Relaxed structures: P-3m1 ZrS2(0001) on Fd-3m Si(111)

7 cells of ZrS2(0001) on 7 of Si(111), with [5-1-40] along [2-31]; the film is strained by +4.4% and +4.4% in the plane and −2.4% along its normal. The learned potential PET-MAD placed the film on the substrate, for up to three pairs of terminations. DFT then relaxed up to 6 Å on each side of the interface, with the rest of the substrate held and the rest of the film rigid, and the same atoms of each slab alone.

The interface (7 H, 56 S, 112 Si and 28 Zr atoms), relaxed in r2SCAN+rVV10:
203
Lattice="-1.9202 9.9774 0 -7.6806 -6.6516 0 0 0 60.48" pbc="T T F"
H -5.749 -3.32 7.174
H -7.669 0.006 7.174
H -3.829 0.006 7.174
H -9.589 3.332 7.174
H -5.749 3.332 7.174
H -1.909 3.332 7.174
H -3.829 6.657 7.174
Si -5.752 -3.322 8.668
Si -7.672 0.004 8.668
Si -3.832 0.004 8.668
Si -9.592 3.33 8.668
Si -5.752 3.33 8.668
Si -1.911 3.33 8.668
Si -3.832 6.655 8.668
Si -7.673 -2.215 9.424
Si -3.833 -2.215 9.424
Si -5.753 1.111 9.424
Si -1.913 1.111 9.424
Si -7.673 4.437 9.424
Si -3.833 4.437 9.424
Si -1.912 7.763 9.424
Si -7.671 -2.214 11.773
Si -3.831 -2.214 11.773
Si -5.751 1.112 11.773
Si -1.911 1.112 11.773
Si -7.671 4.438 11.773
Si -3.831 4.438 11.773
Si -1.911 7.764 11.773
Si -7.671 -4.431 12.552
Si -5.751 -1.106 12.552
Si -1.911 -1.106 12.552
Si -7.671 2.22 12.552
Si -3.831 2.22 12.552
Si -5.751 5.546 12.552
Si -1.91 5.546 12.552
Si -7.681 -4.434 14.899
Si -5.76 -1.109 14.899
Si -1.92 -1.109 14.899
Si -7.681 2.217 14.899
Si -3.84 2.217 14.899
Si -5.76 5.543 14.899
Si -1.92 5.543 14.899
Si -5.76 -3.326 15.683
Si -7.681 0 15.683
Si -3.84 0 15.683
Si 0 0 15.683
Si -5.76 3.326 15.683
Si -1.92 3.326 15.683
Si -3.84 6.652 15.683
Si -5.76 -3.326 18.035
Si -7.681 0 18.035
Si -3.84 0 18.035
Si 0 0 18.035
Si -5.76 3.326 18.035
Si -1.92 3.326 18.035
Si -3.84 6.652 18.035
Si -7.681 -2.217 18.819
Si -3.84 -2.217 18.819
Si -5.76 1.109 18.819
Si -1.92 1.109 18.819
Si -7.681 4.434 18.819
Si -3.84 4.434 18.819
Si -1.92 7.76 18.819
Si -7.681 -2.217 21.17
Si -3.84 -2.217 21.17
Si -5.76 1.109 21.17
Si -1.92 1.109 21.17
Si -7.681 4.434 21.17
Si -3.84 4.434 21.17
Si -1.92 7.76 21.17
Si -7.681 -4.434 21.954
Si -5.76 -1.109 21.954
Si -1.92 -1.109 21.954
Si -7.681 2.217 21.954
Si -3.84 2.217 21.954
Si -5.76 5.543 21.954
Si -1.92 5.543 21.954
Si -7.681 -4.434 24.306
Si -5.76 -1.109 24.306
Si -1.92 -1.109 24.306
Si -7.681 2.217 24.306
Si -3.84 2.217 24.306
Si -5.76 5.543 24.306
Si -1.92 5.543 24.306
Si -5.76 -3.326 25.09
Si -7.681 0 25.09
Si -3.84 0 25.09
Si 0 0 25.09
Si -5.76 3.326 25.09
Si -1.92 3.326 25.09
Si -3.84 6.652 25.09
Si -7.656 -0.021 27.449
Si -0.001 0.006 27.446
Si -5.779 3.32 27.436
Si -1.92 3.298 27.431
Si -3.836 6.685 27.43
Si -5.748 -3.317 27.452
Si -3.844 -0.031 27.463
Si -3.84 4.452 28.101
Si -7.691 -2.249 28.233
Si -7.689 4.449 28.229
Si -1.882 7.761 28.195
Si -3.835 -2.235 28.318
Si -5.74 1.107 28.256
Si -1.938 1.081 28.258
Si -3.829 4.534 30.391
Si -1.874 7.709 30.537
Si -7.764 -2.219 30.582
Si -5.71 1.106 30.633
Si -1.937 1.074 30.643
Si -7.628 4.481 30.585
Si -3.868 -2.326 30.719
Si -7.695 -4.472 31.35
Si -1.875 -1.203 31.344
Si -7.642 2.255 31.265
Si -3.801 2.386 31.25
Si -5.838 -1.143 31.359
Si -1.985 5.546 31.442
Si -5.685 5.409 31.534
S -3.598 3.532 33.342
S -7.256 2.564 33.443
S -3.249 8.252 33.443
S -0.39 1.918 33.52
S -7.305 -1.036 33.561
S -4.84 -3.067 33.681
S -4.175 0.323 33.777
Zr -2.137 5.663 34.261
Zr -5.733 4.674 34.357
Zr -9.346 3.077 35.035
Zr -6.859 -3.001 35.205
Zr -3.396 -1.674 35.196
Zr -6.368 0.656 35.198
Zr -2.993 2.084 35.247
S -4.223 6.107 35.85
S -8.73 0.925 36.088
S -7.841 4.76 36.126
S -1.479 3.921 36.162
S -5.136 2.638 36.275
S -1.835 0.074 36.401
S -5.515 -1.301 36.596
S -4.699 -3.374 39.309
S -7.716 -0.998 39.309
S -4.15 0.427 39.309
S -0.584 1.853 39.309
S -7.168 2.803 39.309
S -3.602 4.228 39.309
S -3.053 8.029 39.309
Zr -6.892 -3.056 40.679
Zr -3.326 -1.63 40.679
Zr -6.343 0.745 40.679
Zr -2.777 2.171 40.679
Zr -9.361 3.121 40.679
Zr -5.795 4.546 40.679
Zr -2.228 5.971 40.679
S -6.071 -5.114 42.048
S -5.522 -1.313 42.048
S -1.956 0.112 42.048
S -8.54 1.063 42.048
S -4.974 2.488 42.048
S -1.408 3.913 42.048
S -4.425 6.289 42.048
S -4.699 -3.374 45.023
S -7.716 -0.998 45.023
S -4.15 0.427 45.023
S -0.584 1.853 45.023
S -7.168 2.803 45.023
S -3.602 4.228 45.023
S -3.053 8.029 45.023
Zr -6.892 -3.056 46.393
Zr -3.326 -1.63 46.393
Zr -6.343 0.745 46.393
Zr -2.777 2.171 46.393
Zr -9.361 3.121 46.393
Zr -5.795 4.546 46.393
Zr -2.228 5.971 46.393
S -6.071 -5.114 47.762
S -5.522 -1.313 47.762
S -1.956 0.112 47.762
S -8.54 1.063 47.762
S -4.974 2.488 47.762
S -1.408 3.913 47.762
S -4.425 6.289 47.762
S -4.692 -3.376 50.703
S -7.709 -1 50.703
S -4.143 0.425 50.703
S -0.577 1.85 50.703
S -7.16 2.801 50.703
S -3.594 4.226 50.703
S -3.046 8.027 50.703
Zr -6.888 -3.068 52.066
Zr -3.322 -1.643 52.066
Zr -6.34 0.733 52.066
Zr -2.773 2.158 52.066
Zr -9.357 3.109 52.066
Zr -5.791 4.534 52.066
Zr -2.225 5.959 52.066
S -6.066 -5.12 53.43
S -5.517 -1.319 53.43
S -1.951 0.106 53.43
S -8.535 1.056 53.43
S -4.969 2.482 53.43
S -1.403 3.907 53.43
S -4.42 6.283 53.43

The strained slab of P-3m1 ZrS2(0001) alone (56 S and 28 Zr atoms), relaxed in r2SCAN+rVV10:
84
Lattice="-1.9202 9.9774 0 -7.6806 -6.6516 0 0 0 33.6" pbc="T T F"
S -4.669 -3.38 6.907
S -7.687 -1.004 6.907
S -4.121 0.421 6.907
S -0.555 1.846 6.907
S -7.138 2.797 6.907
S -3.572 4.222 6.907
S -3.023 8.023 6.907
Zr -6.861 -3.065 8.269
Zr -3.295 -1.64 8.269
Zr -6.312 0.736 8.269
Zr -2.746 2.161 8.269
Zr -9.33 3.111 8.269
Zr -5.764 4.537 8.269
Zr -2.198 5.962 8.269
S -6.038 -5.121 9.633
S -5.49 -1.321 9.633
S -1.924 0.105 9.633
S -8.507 1.055 9.633
S -4.941 2.48 9.633
S -1.375 3.906 9.633
S -4.392 6.281 9.633
S -4.671 -3.387 12.572
S -7.689 -1.011 12.572
S -4.123 0.414 12.572
S -0.557 1.839 12.572
S -7.14 2.79 12.572
S -3.574 4.215 12.572
S -3.025 8.016 12.572
Zr -6.864 -3.069 13.942
Zr -3.298 -1.643 13.942
Zr -6.316 0.732 13.942
Zr -2.75 2.157 13.942
Zr -9.333 3.108 13.942
Zr -5.767 4.533 13.942
Zr -2.201 5.958 13.942
S -6.043 -5.127 15.311
S -5.495 -1.326 15.311
S -1.929 0.099 15.311
S -8.512 1.049 15.311
S -4.946 2.475 15.311
S -1.38 3.9 15.311
S -4.398 6.276 15.311
S -4.671 -3.387 18.287
S -7.689 -1.011 18.287
S -4.123 0.414 18.287
S -0.557 1.839 18.287
S -7.14 2.79 18.287
S -3.574 4.215 18.287
S -3.025 8.016 18.287
Zr -6.864 -3.069 19.657
Zr -3.298 -1.643 19.657
Zr -6.316 0.732 19.657
Zr -2.75 2.157 19.657
Zr -9.333 3.108 19.657
Zr -5.767 4.533 19.657
Zr -2.201 5.958 19.657
S -6.043 -5.127 21.025
S -5.495 -1.326 21.025
S -1.929 0.099 21.025
S -8.512 1.049 21.025
S -4.946 2.475 21.025
S -1.38 3.9 21.025
S -4.398 6.276 21.025
S -4.664 -3.389 23.966
S -7.681 -1.013 23.966
S -4.115 0.412 23.966
S -0.549 1.837 23.966
S -7.133 2.787 23.966
S -3.567 4.213 23.966
S -3.018 8.014 23.966
Zr -6.861 -3.081 25.329
Zr -3.295 -1.656 25.329
Zr -6.312 0.72 25.329
Zr -2.746 2.145 25.329
Zr -9.329 3.095 25.329
Zr -5.763 4.521 25.329
Zr -2.197 5.946 25.329
S -6.038 -5.133 26.694
S -5.49 -1.332 26.694
S -1.924 0.093 26.694
S -8.507 1.043 26.694
S -4.941 2.468 26.694
S -1.375 3.894 26.694
S -4.393 6.269 26.694
